Relaxed crystal structures

AgZnGaSe3 (I-42d), relaxed in HSE06:
{"group": "I-42d", "cell": {"a": 5.9, "c": 33.67}, "sites": [["Zn", "4a", 0, 0, 0], ["Zn", "4b", 0, 0, 0.5], ["Ag", "8c", 0, 0, 0.3308], ["Ga", "8c", 0, 0, 0.1663], ["Se", "8d", 0.227, 0.25, 0.125], ["Se", "16e", 0.7664, 0.2708, 0.04]]}

Zn4Se3S (I-42m), relaxed in HSE06:
{"group": "I-42m", "cell": {"a": 5.632, "c": 11.256}, "sites": [["S", "2a", 0, 0, 0], ["Se", "2b", 0, 0, 0.5], ["Se", "4d", 0, 0.5, 0.25], ["Zn", "8i", 0.2418, 0.2418, 0.1218]]}
